Relaxed point defects in ZrLi2Cs2S4 (P42/mcm)

Each is one defect in a periodic cell, named by the atoms that it adds and removes. Nearby atoms may have rearranged, and its site needn't be the most stable one. Unless it was free, the lattice is the bulk crystal's, which may come from another functional.

One S vacancy (Cs16Li16S31Zr8, charge +2), relaxed in r2SCAN:
71
Lattice="12.3168 0 0 0 12.3168 0 0 0 13.7905" pbc="T T T"
S 10.737 4.872 2.033
S 4.862 10.743 2.04
S 11.34 11.338 2.024
S 7.624 1.446 2.128
S 7.528 7.533 2.139
S 1.447 7.623 2.13
S 4.673 4.672 2.189
Zr 12.256 6.215 3.344
Zr 6.215 12.258 3.346
Li 9.323 0.049 3.391
Li 6.116 3.039 3.434
Li 3.04 6.112 3.434
Li 9.18 6.245 3.44
Li 6.233 9.18 3.443
Li 0.049 9.327 3.388
Zr 6.116 6.114 3.463
Zr 0.248 0.253 3.567
Li 11.365 3.43 3.789
Li 3.428 11.389 3.795
S 4.567 1.159 4.615
S 1.151 4.558 4.608
S 7.568 4.698 4.747
S 10.907 7.688 4.661
S 7.685 10.905 4.662
S 4.698 7.562 4.75
S 10.944 1.332 4.862
S 1.331 10.956 4.866
Cs 7.748 1.635 6.892
Cs 4.526 4.523 6.927
Cs 1.636 7.748 6.89
Cs 7.813 7.812 6.878
Cs 10.637 10.637 7.013
Cs 1.722 1.721 7.1
Cs 10.587 4.542 7.09
Cs 4.543 10.586 7.091
S 4.737 1.43 9.04
S 1.431 4.735 9.037
S 7.58 4.745 9.028
S 4.747 7.579 9.028
S 10.899 7.599 9.021
S 7.6 10.898 9.021
S 10.934 1.44 9.113
S 1.441 10.932 9.113
Zr 6.177 0.005 10.318
Li 6.174 3.093 10.323
Zr 0.007 6.176 10.317
Li 3.095 6.171 10.322
Zr 6.165 6.163 10.335
Li 9.232 6.183 10.342
Li 6.186 9.231 10.343
Li 12.303 9.25 10.323
Li 9.251 12.302 10.323
Zr 0.015 0.013 10.433
Li 3.097 0.038 10.402
Li 0.038 3.097 10.398
S 7.584 1.434 11.62
S 4.741 4.74 11.631
S 10.902 4.77 11.629
S 1.435 7.583 11.618
S 7.587 7.583 11.638
S 4.772 10.899 11.631
S 10.886 10.885 11.673
S 1.417 1.414 11.81
Cs 10.471 1.779 13.559
Cs 1.781 10.47 13.56
Cs 4.637 1.704 13.691
Cs 1.704 4.637 13.691
Cs 10.615 7.817 13.69
Cs 7.815 10.613 13.695
Cs 7.741 4.58 13.787
Cs 4.58 7.741 13.786

One S vacancy (Cs32Li32S63Zr16), loosely relaxed in r2SCAN:
143
Lattice="-12.3168 -12.3168 0 12.3168 -12.3168 0 0 -12.3168 13.7905" pbc="T T T"
Cs -1.673 -16.809 0.006
Cs 4.501 -16.8 0.002
Cs -4.493 -13.99 0.007
Cs 1.661 -13.977 0.002
Cs 7.824 -13.986 0.013
Cs -1.661 -10.655 0.002
Cs 4.492 -10.658 0.007
Cs 10.612 -10.673 0.03
Cs -4.482 -7.814 0.002
Cs 1.659 -7.824 0.007
Cs 7.812 -7.821 0.009
Cs -1.669 -4.492 0.013
Cs 4.495 -4.505 0.009
Cs 1.644 -1.703 0.031
S -1.416 -19.918 2.139
S 4.722 -19.911 2.123
S -4.749 -17.064 2.139
S 1.41 -17.065 2.129
S 7.563 -17.07 2.139
S -7.603 -13.729 2.139
S -1.433 -13.749 2.139
S 4.72 -13.749 2.138
S 10.939 -13.693 2.055
S -4.748 -10.905 2.129
S 1.405 -10.911 2.141
S 7.557 -10.915 2.144
S -1.433 -7.596 2.138
S 4.727 -7.589 2.139
S 1.401 -4.759 2.143
Zr -6.17 -18.486 3.445
Li -3.088 -18.494 3.44
Zr -0.007 -18.485 3.44
Li 3.065 -18.492 3.432
Zr 6.142 -18.491 3.438
Li -6.179 -15.403 3.44
Li -0.012 -15.41 3.441
Li 6.138 -15.411 3.441
Li 12.29 -15.414 3.442
Zr -6.169 -12.321 3.44
Li -3.094 -12.327 3.441
Zr -0.014 -12.33 3.447
Li 3.063 -12.33 3.446
Zr 6.139 -12.332 3.45
Li 9.218 -12.344 3.442
Li -0.014 -9.253 3.446
Li 6.143 -9.25 3.448
Li -6.175 -9.25 3.432
Li -3.095 -6.178 3.441
Zr -0.016 -6.178 3.45
Li 3.065 -6.173 3.448
Li -0.076 -21.547 3.492
Li -9.232 -12.388 3.491
Zr -0.099 -24.731 3.624
S 4.706 -23.222 4.721
S 1.41 -19.928 4.722
S 7.559 -19.912 4.745
S -1.43 -17.071 4.749
S 4.72 -17.074 4.744
S 10.876 -17.076 4.748
S 7.556 -13.757 4.749
S -4.755 -13.745 4.749
S 1.456 -26.111 4.799
S -1.48 -23.176 4.801
S -4.752 -19.905 4.751
S -7.59 -17.068 4.751
S 1.406 -13.751 4.753
S -1.435 -10.91 4.753
S 4.719 -10.908 4.755
S 1.408 -7.598 4.754
Cs 4.493 -26.299 6.909
Cs -4.498 -22.979 6.89
Cs 1.653 -22.98 6.899
Cs -7.818 -20.134 6.899
Cs -1.666 -20.14 6.91
Cs 4.491 -20.141 6.901
Cs 10.658 -20.137 6.905
Cs -10.663 -16.814 6.89
Cs -4.505 -16.821 6.891
Cs 1.653 -16.823 6.895
Cs 7.806 -16.828 6.887
Cs -1.657 -13.974 6.911
Cs 4.496 -13.976 6.905
Cs -4.506 -10.663 6.896
Cs 1.651 -10.665 6.898
Cs -1.685 -26.319 6.952
S -1.424 -29.373 9.05
S 4.743 -23.211 9.043
S -4.735 -19.891 9.045
S 1.423 -19.89 9.043
S 7.581 -19.895 9.045
S -7.575 -17.052 9.045
S 4.738 -17.052 9.045
S -1.42 -17.048 9.046
S -4.732 -13.736 9.047
S -4.739 -26.057 9.05
S 1.423 -26.055 9.057
S -7.589 -23.206 9.058
S -1.422 -23.21 9.057
S -10.89 -19.905 9.058
S 1.426 -13.727 9.066
S -1.411 -10.891 9.066
Zr 0 -30.792 10.343
Li 3.083 -30.788 10.348
Zr -6.159 -24.633 10.343
Zr 6.159 -24.633 10.347
Li -6.155 -21.55 10.348
Zr -6.155 -18.471 10.347
Zr 0 -18.473 10.347
Zr 6.16 -18.473 10.348
Li 0.01 -33.872 10.379
Li -3.08 -30.793 10.356
Li -6.16 -27.713 10.356
Li -0.001 -27.713 10.354
Li 6.161 -27.71 10.352
Li -9.239 -24.623 10.379
Li -3.08 -24.634 10.354
Zr 0.002 -24.632 10.354
Li 3.082 -24.629 10.352
Li 9.239 -24.632 10.357
Li 0.004 -21.551 10.352
Li 6.159 -21.552 10.351
Li -3.077 -18.471 10.352
Li 3.081 -18.474 10.351
Li 0.001 -15.394 10.357
Zr 0.003 -12.313 10.373
S -1.413 -32.202 11.666
S -4.739 -29.372 11.659
S 1.42 -29.374 11.656
S -1.422 -26.055 11.658
S 4.741 -26.051 11.656
S -7.569 -26.046 11.666
S -10.901 -23.218 11.712
S -4.741 -23.212 11.655
S 1.423 -23.21 11.659
S 7.574 -23.213 11.658
S -7.577 -19.893 11.655
S -1.418 -19.892 11.656
S 4.743 -19.89 11.658
S -4.739 -17.055 11.658
S 1.42 -17.058 11.658
S -1.421 -13.737 11.661
Cs 1.666 -32.417 13.77
Cs -7.782 -22.965 13.767

One S vacancy (Cs32Li32S63Zr16, charge +1, atomic moments summing to 0.4 μB), relaxed in r2SCAN:
143
Lattice="-12.3168 -12.3168 0 12.3168 -12.3168 0 0 -12.3168 13.7905" pbc="T T T"
Cs 4.498 -16.798 0.006
Cs 1.659 -13.974 0.002
Cs -1.658 -10.657 0.001
Cs 4.481 -10.659 0.001
Cs -4.481 -7.817 0.007
Cs 1.657 -7.835 0.002
Cs 7.763 -7.787 -0.001
S -1.477 -19.868 2.112
S 4.695 -19.939 2.145
S -4.761 -17.076 2.141
S 1.419 -17.054 2.141
S 7.543 -17.09 2.142
S -7.555 -13.791 2.113
S 4.728 -13.752 2.138
S -1.419 -13.735 2.136
S 10.98 -13.653 2.071
S -4.738 -10.898 2.141
S 1.417 -10.899 2.145
S 7.568 -10.91 2.126
S -1.436 -7.588 2.138
S 4.72 -7.597 2.149
S 1.407 -4.749 2.126
Zr -0.033 -18.453 3.418
Zr 6.123 -18.51 3.445
Li 9.211 -18.499 3.448
Li -0.005 -15.387 3.443
Li 6.133 -15.422 3.448
Zr -6.138 -12.349 3.419
Li -3.071 -12.322 3.443
Zr -0.002 -12.318 3.449
Li 3.073 -12.327 3.444
Zr 6.153 -12.335 3.438
Li 9.214 -12.323 3.41
Li 6.149 -9.255 3.444
Li -0.012 -9.242 3.444
Zr -0.019 -6.162 3.438
Li 3.06 -6.168 3.444
Li -0.006 -3.101 3.41
Zr -0.037 -24.667 3.539
Li 6.116 -21.59 3.452
Zr -6.178 -18.494 3.455
Li -3.111 -18.461 3.454
Li 3.043 -18.518 3.452
Li -6.148 -15.426 3.454
Li -0.424 -21.373 3.656
Li -9.059 -12.733 3.656
S 4.674 -23.311 4.712
S 1.32 -19.96 4.711
S -7.596 -17.061 4.75
S -1.436 -17.044 4.744
S 10.875 -17.042 4.726
S -4.73 -13.752 4.744
S 7.59 -13.759 4.727
S 1.404 -26.086 4.77
S -1.457 -23.227 4.77
S -4.745 -19.91 4.75
S 7.541 -19.926 4.753
S 4.707 -17.092 4.753
S 1.415 -13.742 4.755
S -1.426 -10.901 4.755
S 4.74 -10.919 4.752
S 1.396 -7.576 4.753
Cs -4.547 -22.978 6.911
Cs -7.825 -20.141 6.901
Cs 4.509 -20.125 6.925
Cs -10.661 -16.863 6.911
Cs -4.509 -16.825 6.898
Cs 1.647 -16.809 6.903
Cs 7.791 -16.842 6.889
Cs -1.647 -13.963 6.913
Cs 4.491 -13.976 6.904
Cs -4.493 -10.669 6.903
Cs 1.65 -10.667 6.892
Cs -1.66 -7.825 6.903
Cs -1.71 -26.343 6.984
Cs 1.678 -22.954 6.996
Cs -1.711 -20.086 6.996
Cs -7.77 -14.027 6.996
S -1.421 -29.375 9.04
S -4.743 -26.053 9.04
S 1.418 -26.054 9.043
S -1.421 -23.215 9.043
S 4.739 -23.218 9.045
S 1.415 -19.893 9.045
S 7.577 -19.898 9.043
S 4.735 -17.055 9.043
S -7.586 -23.21 9.059
S -10.894 -19.902 9.058
S -4.738 -19.89 9.054
S -7.574 -17.054 9.054
S -1.425 -17.052 9.052
S -4.737 -13.741 9.052
S 1.425 -13.719 9.092
S -1.404 -10.892 9.092
Li 3.081 -30.79 10.349
Li -0.002 -27.714 10.35
Li -3.081 -24.634 10.349
Zr -0.002 -24.635 10.35
Li -6.158 -21.551 10.35
Li 6.157 -21.554 10.349
Li 3.079 -18.475 10.349
Zr 6.157 -18.476 10.343
Li 0.023 -33.87 10.392
Li -3.081 -30.794 10.351
Zr -0.001 -30.791 10.353
Li -6.161 -27.714 10.351
Li 6.165 -27.715 10.363
Li -9.237 -24.609 10.393
Zr -6.158 -24.634 10.353
Li 3.078 -24.637 10.356
Zr 6.159 -24.635 10.356
Li 9.236 -24.642 10.355
Li -0.004 -21.555 10.356
Zr -6.158 -18.474 10.362
Li -3.083 -18.468 10.363
Zr -0.003 -18.474 10.356
Li -0.009 -15.397 10.355
Zr 0 -12.315 10.406
S 1.419 -23.213 11.649
S 4.736 -19.896 11.647
S -1.417 -32.203 11.666
S -4.74 -29.373 11.65
S 1.423 -29.369 11.651
S -1.424 -26.056 11.65
S 4.738 -26.058 11.654
S -7.571 -26.049 11.667
S -4.736 -23.21 11.651
S 7.577 -23.214 11.656
S -7.581 -19.897 11.66
S -1.426 -19.895 11.654
S -4.739 -17.055 11.668
S 1.419 -17.055 11.656
S -1.434 -13.75 11.674
S -10.909 -23.224 11.764
Cs 1.675 -32.357 13.742
Cs -7.723 -22.958 13.741
Cs 10.52 -22.931 13.696
Cs 1.702 -14.113 13.697
Cs -1.682 -29.109 13.767
Cs -4.477 -26.314 13.769
Cs 7.776 -26.324 13.786
Cs -1.691 -16.856 13.786
Cs 4.528 -16.869 13.789
